Relaxed structures from a DFT study of the Σ73 (981)[-111] symmetric tilt grain boundary in fcc Al

They can include metastable forms and reference structures, such as a clean host or a free molecule. Learned potentials proposed many of the starting structures, and made any amorphous part.

The cleaved cell (Al172), relaxed in r2SCAN:
172
Lattice="6.9189 0 0 -2.3063 13.9337 0 0 0 41.917" pbc="T T F"
Al 4.713 5.922 6.746
Al 0.046 4.335 6.954
Al 2.326 2.724 7.083
Al 4.619 1.098 7.23
Al 4.606 13.412 7.373
Al -0.022 11.792 7.516
Al 4.523 8.461 7.737
Al 2.254 10.142 7.667
Al 0.016 6.878 8.006
Al 2.353 5.321 8.067
Al 4.636 3.64 8.312
Al 0.012 2.022 8.467
Al 2.306 0.403 8.611
Al 2.293 12.709 8.751
Al 4.584 11.072 8.865
Al -0.07 9.437 8.991
Al 2.269 7.832 9.225
Al 4.611 6.197 9.483
Al 0.019 4.567 9.698
Al 2.319 2.981 9.835
Al 4.618 1.348 9.994
Al 4.61 13.657 10.131
Al -0.012 12.038 10.272
Al 2.282 10.409 10.414
Al 4.597 8.779 10.549
Al -0.009 7.138 10.769
Al 2.302 5.514 10.954
Al 4.619 3.897 11.142
Al 0.01 2.282 11.306
Al 2.307 0.673 11.45
Al 2.305 12.986 11.589
Al 4.604 11.364 11.72
Al -0.011 9.733 11.847
Al 2.305 8.092 12.023
Al 4.595 6.454 12.248
Al -0.009 4.825 12.518
Al 2.308 3.225 12.689
Al 4.616 1.619 12.836
Al 0.007 0.014 12.969
Al 0.008 12.335 13.095
Al 2.313 10.703 13.22
Al 4.625 9.066 13.341
Al 0.006 7.42 13.531
Al 2.284 5.778 13.828
Al 4.601 4.161 14.033
Al -0.002 2.565 14.213
Al 2.309 0.964 14.353
Al 2.316 13.29 14.465
Al 4.623 11.671 14.563
Al 0.018 10.032 14.673
Al 2.325 8.385 14.811
Al 4.606 6.735 15
Al -0.03 5.094 15.401
Al 2.293 3.493 15.589
Al 4.615 1.893 15.739
Al 0.014 0.297 15.855
Al 0.021 12.619 15.946
Al 2.328 10.982 16.027
Al 4.642 9.355 16.105
Al 0.031 7.697 16.256
Al 2.245 6.016 16.738
Al 4.572 4.398 16.941
Al -0.009 2.81 17.122
Al 2.31 1.23 17.251
Al 2.317 13.543 17.326
Al 0.024 10.29 17.443
Al 4.629 11.927 17.381
Al 2.355 8.643 17.525
Al 4.643 7.018 17.642
Al -0.11 5.273 18.398
Al 2.28 3.749 18.555
Al 0.015 0.524 18.749
Al 4.622 2.126 18.676
Al 4.655 9.561 18.842
Al 2.334 11.189 18.817
Al 0.018 12.828 18.785
Al 0.089 7.913 18.908
Al 4.508 4.502 20.126
Al 2.316 1.4 20.198
Al 0.006 3.029 20.177
Al 1.985 6.06 20.155
Al 4.654 7.16 20.228
Al 2.373 8.77 20.218
Al 0.036 10.416 20.219
Al 4.636 12.048 20.214
Al 2.321 13.682 20.21
Al 0.106 7.93 21.539
Al 0.015 0.55 21.645
Al 4.659 9.582 21.587
Al 2.337 11.21 21.607
Al 0.02 12.847 21.626
Al 4.62 2.171 21.699
Al 2.277 3.791 21.809
Al -0.151 5.285 21.933
Al 4.656 7.058 22.812
Al 2.364 8.678 22.911
Al 0.033 10.323 22.985
Al 4.635 11.96 23.038
Al 2.32 1.275 23.149
Al 2.325 13.586 23.082
Al -0.004 2.858 23.27
Al 4.561 4.428 23.451
Al 2.219 6.034 23.63
Al 0.034 7.74 24.192
Al 4.643 9.398 24.336
Al 2.326 11.028 24.408
Al 0.015 12.663 24.483
Al 0.008 0.342 24.569
Al 4.607 1.933 24.683
Al 2.286 3.534 24.843
Al -0.036 5.134 25.028
Al 4.602 6.78 25.443
Al 2.332 8.426 25.613
Al 0.021 10.075 25.747
Al 4.628 11.72 25.85
Al 2.317 13.336 25.947
Al 2.312 1.012 26.06
Al -0.004 2.61 26.199
Al 4.597 4.203 26.371
Al 2.277 5.822 26.563
Al 0.005 7.47 26.889
Al 4.627 9.123 27.076
Al 2.316 10.758 27.205
Al 0.007 12.39 27.321
Al 0.002 0.074 27.44
Al 4.608 1.671 27.574
Al 2.301 3.28 27.728
Al -0.011 4.886 27.912
Al 4.604 6.509 28.18
Al 2.314 8.151 28.372
Al 0.006 9.797 28.541
Al 4.614 11.43 28.672
Al 2.31 13.053 28.809
Al 2.307 0.729 28.943
Al -0.002 2.336 29.09
Al 4.612 3.937 29.252
Al 2.294 5.55 29.422
Al -0.009 7.188 29.663
Al 4.61 8.826 29.878
Al 2.294 10.458 30.047
Al -0.01 12.088 30.181
Al 4.606 13.705 30.325
Al 4.608 1.389 30.477
Al 2.311 2.996 30.62
Al 0.006 4.618 30.79
Al 4.615 6.24 30.991
Al 2.3 7.869 31.145
Al -0.015 9.508 31.347
Al 4.587 11.135 31.488
Al 2.29 12.758 31.638
Al 2.3 0.444 31.787
Al 0.001 2.064 31.927
Al 4.624 3.7 32.092
Al 2.323 5.292 32.226
Al 0.002 6.922 32.432
Al 4.578 8.559 32.684
Al 2.237 10.159 32.904
Al -0.032 11.792 33.046
Al 4.598 13.43 33.167
Al 4.609 1.121 33.312
Al 2.317 2.74 33.46
Al 0.024 4.361 33.61
Al 4.665 6.049 33.865
Al 2.325 7.605 33.908
Al -0.083 9.19 34.166
Al 4.558 10.867 34.24
Al 2.282 12.505 34.394
Al 2.3 0.193 34.551
Al 0.009 1.816 34.689
Al 4.63 3.442 34.839
Al 2.354 5.06 34.969
Al 0.106 6.648 35.171

The cleaved cell (Al172), relaxed in r2SCAN:
172
Lattice="6.9189 0 0 -2.3063 13.9337 0 0 0 41.917" pbc="T T F"
Al 0.068 8.829 6.395
Al -0.031 1.407 7.003
Al 4.652 3.007 7.188
Al 2.413 4.634 7.322
Al 0.181 6.308 7.41
Al 4.699 7.959 7.574
Al 2.359 9.443 7.708
Al -0.021 11.108 7.864
Al 4.676 12.8 8.024
Al 4.633 0.459 8.262
Al 2.326 2.023 8.3
Al 0.065 3.718 8.518
Al 4.747 5.387 8.63
Al 2.435 6.933 8.883
Al 0.07 8.569 9.105
Al 4.627 10.225 9.179
Al 2.331 11.802 9.194
Al 0.048 13.441 9.469
Al 0.038 1.143 9.734
Al 4.655 2.78 9.916
Al 2.381 4.359 10.051
Al 0.085 5.999 10.203
Al 4.678 7.636 10.372
Al 2.363 9.25 10.523
Al 0.033 10.881 10.671
Al 4.628 12.492 10.833
Al 4.643 0.178 11.021
Al 2.346 1.802 11.167
Al 0.048 3.432 11.348
Al 4.671 5.063 11.498
Al 2.367 6.67 11.692
Al 0.055 8.302 11.863
Al 4.658 9.928 12.012
Al 2.335 11.544 12.128
Al 0.022 13.168 12.311
Al 0.035 0.852 12.514
Al 4.646 2.473 12.701
Al 2.348 4.097 12.867
Al 0.044 5.722 13.016
Al 4.658 7.344 13.177
Al 2.343 8.973 13.339
Al 0.035 10.589 13.5
Al 4.638 12.206 13.67
Al 2.33 13.821 13.84
Al 2.33 1.509 14.005
Al 0.034 3.136 14.178
Al 4.645 4.766 14.344
Al 2.345 6.389 14.516
Al 0.038 8.007 14.686
Al 4.65 9.626 14.842
Al 2.332 11.25 14.995
Al 0.022 12.87 15.162
Al 0.022 0.56 15.341
Al 4.634 2.179 15.51
Al 2.33 3.809 15.675
Al 0.026 5.432 15.84
Al 4.637 7.054 16.007
Al 2.332 8.674 16.17
Al 0.024 10.298 16.33
Al 4.635 11.918 16.488
Al 2.324 13.54 16.655
Al 2.325 1.23 16.821
Al 0.018 2.849 16.984
Al 4.632 4.475 17.152
Al 2.327 6.096 17.322
Al 0.021 7.719 17.489
Al 4.633 9.345 17.653
Al 2.322 10.966 17.812
Al 0.011 12.591 17.974
Al 0.012 0.275 18.145
Al 4.625 1.896 18.316
Al 2.316 3.521 18.478
Al 0.008 5.146 18.642
Al 4.622 6.766 18.807
Al 2.315 8.39 18.976
Al 0.011 10.015 19.141
Al 4.621 11.637 19.304
Al 2.312 13.256 19.468
Al 2.311 0.947 19.638
Al 0.002 2.568 19.8
Al 4.617 4.186 19.966
Al 2.312 5.811 20.137
Al 0.003 7.437 20.304
Al 4.613 9.062 20.469
Al 2.305 10.689 20.635
Al 0 12.308 20.796
Al 4.61 13.929 20.963
Al 4.611 1.614 21.131
Al 2.304 3.237 21.293
Al -0.004 4.862 21.457
Al 4.604 6.489 21.625
Al 2.3 8.113 21.791
Al -0.007 9.736 21.963
Al 4.607 11.357 22.127
Al 2.3 12.977 22.293
Al 2.296 0.666 22.46
Al -0.012 2.287 22.622
Al 4.6 3.91 22.786
Al 2.295 5.534 22.954
Al -0.012 7.157 23.119
Al 4.599 8.779 23.283
Al 2.291 10.405 23.444
Al -0.015 12.024 23.614
Al 4.596 13.649 23.787
Al 4.599 1.332 23.952
Al 2.285 2.955 24.117
Al -0.025 4.58 24.273
Al 4.588 6.204 24.438
Al 2.283 7.828 24.604
Al -0.022 9.45 24.773
Al 4.59 11.073 24.941
Al 2.287 12.691 25.106
Al 2.285 0.38 25.276
Al -0.025 2.004 25.438
Al 4.589 3.625 25.595
Al 2.279 5.249 25.755
Al -0.026 6.87 25.917
Al 4.582 8.494 26.081
Al 2.278 10.12 26.249
Al -0.023 11.742 26.422
Al 4.583 13.362 26.598
Al 4.587 1.05 26.77
Al 2.274 2.671 26.931
Al -0.037 4.298 27.083
Al 4.573 5.914 27.237
Al 2.271 7.533 27.407
Al -0.037 9.162 27.582
Al 4.579 10.787 27.756
Al 2.281 12.418 27.926
Al 2.275 0.096 28.102
Al -0.029 1.711 28.256
Al 4.578 3.332 28.429
Al 2.27 4.942 28.582
Al -0.045 6.581 28.742
Al 4.573 8.204 28.901
Al 2.26 9.827 29.048
Al -0.045 11.457 29.246
Al 4.576 13.064 29.453
Al 4.576 0.754 29.634
Al 2.277 2.376 29.792
Al -0.04 3.99 29.91
Al 4.566 5.625 30.058
Al 2.259 7.246 30.218
Al -0.058 8.866 30.423
Al 4.555 10.493 30.585
Al 2.257 12.122 30.736
Al -0.04 13.752 30.949
Al -0.027 1.423 31.08
Al 4.587 3.037 31.256
Al 2.262 4.675 31.391
Al -0.055 6.289 31.537
Al 4.538 7.943 31.723
Al 2.238 9.537 31.834
Al -0.064 11.148 32.029
Al 4.536 12.781 32.278
Al 4.535 0.459 32.529
Al 2.319 2.13 32.72
Al 0.001 3.706 32.716
Al 4.557 5.353 32.811
Al 2.196 6.991 33.019
Al -0.121 8.538 33.279
Al 4.57 10.269 33.473
Al 2.259 11.836 33.506
Al -0.032 1.162 33.821
Al -0.108 13.424 33.751
Al 4.669 2.818 34.069
Al 2.271 4.486 34.201
Al -0.072 5.964 34.328
Al 4.448 7.617 34.505
Al 2.227 9.287 34.566
Al 0.01 10.881 34.758
Al 4.555 5.097 35.522

The cleaved cell (Al172), relaxed in r2SCAN under constraints:
172
Lattice="6.9189 0 0 -2.3063 13.9337 0 0 0 41.917" pbc="T T F"
Al 4.703 5.653 6.783
Al 0.037 4.071 6.981
Al 2.325 2.463 7.102
Al 4.621 0.835 7.245
Al 4.603 13.141 7.392
Al -0.032 11.508 7.54
Al 2.241 9.854 7.694
Al 4.513 8.183 7.778
Al 2.348 5.056 8.103
Al 0.008 6.607 8.057
Al 4.633 3.373 8.341
Al 0.01 1.755 8.487
Al 2.303 0.132 8.623
Al 2.287 12.432 8.76
Al 4.572 10.793 8.885
Al -0.079 9.16 9.037
Al 2.26 7.556 9.279
Al 4.605 5.925 9.533
Al 0.017 4.301 9.731
Al 2.318 2.714 9.856
Al 4.617 1.076 10.007
Al 4.607 13.384 10.143
Al -0.019 11.76 10.289
Al 2.274 10.13 10.44
Al 4.588 8.502 10.597
Al -0.015 6.869 10.829
Al 2.302 5.248 10.995
Al 4.619 3.631 11.168
Al 0.007 2.012 11.321
Al 2.304 0.4 11.453
Al 2.3 12.709 11.596
Al 4.599 11.085 11.74
Al -0.017 9.452 11.89
Al 2.295 7.817 12.085
Al 4.594 6.19 12.321
Al -0.007 4.565 12.546
Al 2.308 2.963 12.7
Al 4.615 1.353 12.838
Al 4.616 13.673 12.967
Al 0.003 12.053 13.097
Al 2.305 10.418 13.238
Al 4.616 8.781 13.394
Al -0.004 7.15 13.628
Al 2.292 5.52 13.866
Al 4.606 3.907 14.053
Al 0 2.299 14.213
Al 2.304 0.692 14.338
Al 2.307 13.015 14.449
Al 4.618 11.386 14.564
Al 0.013 9.748 14.711
Al 2.314 8.104 14.893
Al 4.601 6.466 15.142
Al -0.017 4.85 15.42
Al 2.296 3.242 15.585
Al 4.612 1.63 15.714
Al 0 0 15.809
Al 0.013 12.329 15.906
Al 2.328 10.71 16.013
Al 4.644 9.094 16.147
Al 0.021 7.448 16.418
Al 2.264 5.778 16.79
Al 4.584 4.156 16.95
Al -0.018 2.554 17.094
Al 2.299 0.95 17.2
Al 2.313 13.276 17.288
Al 4.63 11.666 17.375
Al 0.027 10.042 17.487
Al 2.348 8.405 17.62
Al 4.607 6.746 17.869
Al -0.05 5.088 18.321
Al 2.275 3.492 18.473
Al 4.598 1.884 18.595
Al 0.001 0.285 18.686
Al 2.33 10.986 18.835
Al 0.013 12.611 18.761
Al 4.651 9.364 18.919
Al 0.05 7.712 19.088
Al 2.212 5.997 19.704
Al 4.55 4.389 19.854
Al -0.021 2.809 20.009
Al 2.3 1.215 20.106
Al 4.631 11.916 20.21
Al 2.31 13.53 20.162
Al 2.371 8.655 20.342
Al 0.031 10.288 20.268
Al 4.664 7.026 20.473
Al -0.15 5.25 21.355
Al 4.598 2.107 21.54
Al 2.259 3.729 21.454
Al -0.004 0.494 21.589
Al 2.332 11.177 21.639
Al 0.006 12.804 21.615
Al 0.117 7.901 21.726
Al 4.663 9.553 21.666
Al 2.297 1.35 23.038
Al -0.015 2.968 23.038
Al 4.501 4.47 23.038
Al 2.027 6.047 23.038
Al 4.683 7.13 23.038
Al 2.388 8.751 23.038
Al 0.035 10.389 23.038
Al 4.627 12.016 23.038
Al 2.303 13.643 23.038
Al 0.117 7.901 24.349
Al 4.663 9.553 24.41
Al 2.332 11.177 24.436
Al -0.004 0.494 24.487
Al 4.598 2.107 24.536
Al 0.006 12.804 24.461
Al 2.259 3.729 24.622
Al -0.15 5.25 24.721
Al 4.664 7.026 25.603
Al 2.371 8.655 25.734
Al 0.031 10.288 25.808
Al 4.631 11.916 25.866
Al 2.31 13.53 25.914
Al 2.3 1.215 25.97
Al -0.021 2.809 26.067
Al 4.55 4.389 26.222
Al 2.212 5.997 26.372
Al 0.05 7.712 26.988
Al 4.651 9.364 27.157
Al 2.33 10.986 27.241
Al 0.013 12.611 27.314
Al 0.001 0.285 27.389
Al 4.598 1.884 27.48
Al 2.275 3.492 27.603
Al -0.05 5.088 27.754
Al 4.607 6.746 28.207
Al 2.348 8.405 28.456
Al 0.027 10.042 28.589
Al 4.63 11.666 28.701
Al 2.313 13.276 28.788
Al 2.299 0.95 28.876
Al -0.018 2.554 28.982
Al 4.584 4.156 29.126
Al 2.264 5.778 29.285
Al 0.021 7.448 29.658
Al 4.644 9.094 29.928
Al 2.328 10.71 30.063
Al 0.013 12.329 30.17
Al 0 0 30.267
Al 4.606 1.626 30.4
Al 2.302 3.234 30.52
Al -0.002 4.851 30.684
Al 4.617 6.475 30.963
Al 2.325 8.111 31.168
Al 0.015 9.758 31.372
Al 4.612 11.388 31.506
Al 2.305 13.008 31.624
Al 2.304 0.688 31.733
Al 0.001 2.303 31.845
Al 4.622 3.931 32.005
Al 2.318 5.52 32.148
Al 0.008 7.155 32.407
Al 4.595 8.803 32.713
Al 2.262 10.405 32.928
Al -0.008 12.045 33.044
Al 4.614 13.684 33.13
Al 4.616 1.365 33.247
Al 2.32 2.977 33.375
Al 0.022 4.589 33.526
Al 4.664 6.267 33.82
Al 2.328 7.827 33.901
Al -0.06 9.425 34.169
Al 4.588 11.131 34.25
Al 2.307 12.774 34.385
Al 2.315 0.454 34.511
Al 0.012 2.062 34.626
Al 4.631 3.67 34.766
Al 2.348 5.268 34.902
Al 0.104 6.852 35.134

The cleaved cell (Al172), relaxed in r2SCAN under constraints:
172
Lattice="6.9189 0 0 -2.3063 13.9337 0 0 0 41.917" pbc="T T F"
Al 0.013 11.808 6.54
Al 2.243 10.239 6.664
Al 0.114 6.833 7.038
Al 2.356 5.266 7.273
Al 4.621 3.671 7.4
Al 2.222 0.405 7.596
Al -0.031 2.056 7.554
Al 4.592 11.109 7.799
Al 2.271 12.752 7.812
Al -0.031 9.424 7.999
Al 2.395 7.888 8.149
Al 4.674 6.262 8.355
Al 0.015 4.587 8.648
Al 2.293 2.962 8.773
Al 4.547 1.345 8.88
Al 4.557 13.663 9.045
Al -0.031 12.059 9.265
Al 2.295 10.411 9.391
Al 4.642 8.809 9.459
Al 0.055 7.153 9.754
Al 2.326 5.517 10.019
Al 4.611 3.921 10.162
Al -0.022 2.29 10.327
Al 2.278 0.696 10.436
Al 2.291 13.013 10.571
Al 4.61 11.379 10.662
Al 0.021 9.741 10.814
Al 2.347 8.095 10.984
Al 4.631 6.475 11.21
Al -0.003 4.845 11.487
Al 2.296 3.238 11.656
Al 4.593 1.625 11.773
Al 0 0 11.919
Al 0.013 12.329 12.016
Al 2.328 10.71 12.124
Al 4.644 9.094 12.258
Al 0.021 7.448 12.529
Al 2.264 5.778 12.901
Al 4.584 4.156 13.061
Al -0.018 2.554 13.205
Al 2.299 0.95 13.311
Al 2.313 13.276 13.398
Al 4.63 11.666 13.486
Al 0.027 10.042 13.598
Al 2.348 8.405 13.731
Al 4.607 6.746 13.98
Al -0.05 5.088 14.432
Al 2.275 3.492 14.583
Al 4.598 1.884 14.706
Al 0.001 0.285 14.797
Al 2.33 10.986 14.945
Al 0.013 12.611 14.872
Al 4.651 9.364 15.03
Al 0.05 7.712 15.199
Al 2.212 5.997 15.815
Al 4.55 4.389 15.964
Al -0.021 2.809 16.12
Al 2.3 1.215 16.217
Al 4.631 11.916 16.321
Al 2.31 13.53 16.273
Al 0.031 10.288 16.378
Al 2.371 8.655 16.453
Al 4.664 7.026 16.583
Al -0.15 5.25 17.465
Al 2.259 3.729 17.564
Al -0.004 0.494 17.7
Al 4.598 2.107 17.651
Al 2.332 11.177 17.75
Al 0.006 12.804 17.726
Al 0.117 7.901 17.837
Al 4.663 9.553 17.777
Al 2.297 1.35 19.149
Al -0.015 2.968 19.149
Al 4.501 4.47 19.149
Al 2.027 6.047 19.149
Al 4.683 7.13 19.149
Al 2.388 8.751 19.149
Al 0.035 10.389 19.149
Al 4.627 12.016 19.149
Al 2.303 13.643 19.149
Al 0.117 7.901 20.46
Al 4.663 9.553 20.52
Al 2.332 11.177 20.547
Al -0.004 0.494 20.597
Al 4.598 2.107 20.647
Al 0.006 12.804 20.572
Al 2.259 3.729 20.733
Al -0.15 5.25 20.832
Al 4.664 7.026 21.714
Al 2.371 8.655 21.845
Al 0.031 10.288 21.919
Al 4.631 11.916 21.976
Al 2.31 13.53 22.024
Al 2.3 1.215 22.081
Al -0.021 2.809 22.177
Al 4.55 4.389 22.333
Al 2.212 5.997 22.482
Al 0.05 7.712 23.098
Al 4.651 9.364 23.268
Al 2.33 10.986 23.352
Al 0.013 12.611 23.425
Al 0.001 0.285 23.5
Al 4.598 1.884 23.591
Al 2.275 3.492 23.714
Al -0.05 5.088 23.865
Al 4.607 6.746 24.317
Al 2.348 8.405 24.566
Al 0.027 10.042 24.699
Al 4.63 11.666 24.811
Al 2.313 13.276 24.899
Al 2.299 0.95 24.986
Al -0.018 2.554 25.092
Al 4.584 4.156 25.236
Al 2.264 5.778 25.396
Al 0.021 7.448 25.769
Al 4.644 9.094 26.039
Al 2.328 10.71 26.173
Al 0.013 12.329 26.281
Al 0 0 26.378
Al 4.608 1.625 26.476
Al 2.292 3.243 26.605
Al -0.014 4.854 26.766
Al 4.606 6.471 27.049
Al 2.318 8.112 27.298
Al 0.019 9.757 27.476
Al 4.617 11.387 27.627
Al 2.301 13.005 27.733
Al 2.3 0.688 27.854
Al -0.003 2.295 27.978
Al 4.601 3.913 28.129
Al 2.298 5.528 28.317
Al -0.001 7.155 28.549
Al 4.62 8.791 28.787
Al 2.314 10.413 28.988
Al -0.012 12.047 29.131
Al 4.608 13.673 29.213
Al 4.605 1.363 29.328
Al 2.296 2.973 29.479
Al -0.002 4.579 29.631
Al 4.606 6.209 29.86
Al 2.31 7.828 30.106
Al 0.002 9.465 30.27
Al 4.599 11.089 30.459
Al 2.284 12.718 30.555
Al 2.291 0.402 30.728
Al -0.013 2.018 30.855
Al 4.608 3.645 31.002
Al 2.308 5.268 31.2
Al 0.008 6.873 31.328
Al 4.608 8.512 31.557
Al 2.298 10.139 31.849
Al -0.051 11.721 32.007
Al 4.581 13.401 32.014
Al 4.581 1.103 32.13
Al 2.3 2.705 32.313
Al 0.016 4.313 32.438
Al 4.628 5.933 32.627
Al 2.312 7.603 32.936
Al -0.016 9.167 33.056
Al 2.245 12.461 33.316
Al 4.572 10.789 33.385
Al 2.237 0.068 33.586
Al -0.026 1.765 33.662
Al 4.623 3.377 33.811
Al 2.363 5.066 34.076
Al 0.048 6.624 34.093
Al 4.653 8.184 34.336
Al 4.472 13.16 34.759
Al 4.552 0.828 34.875
Al 2.301 2.454 35.047
Al 0.036 4.07 35.177
Al 4.722 5.665 35.377
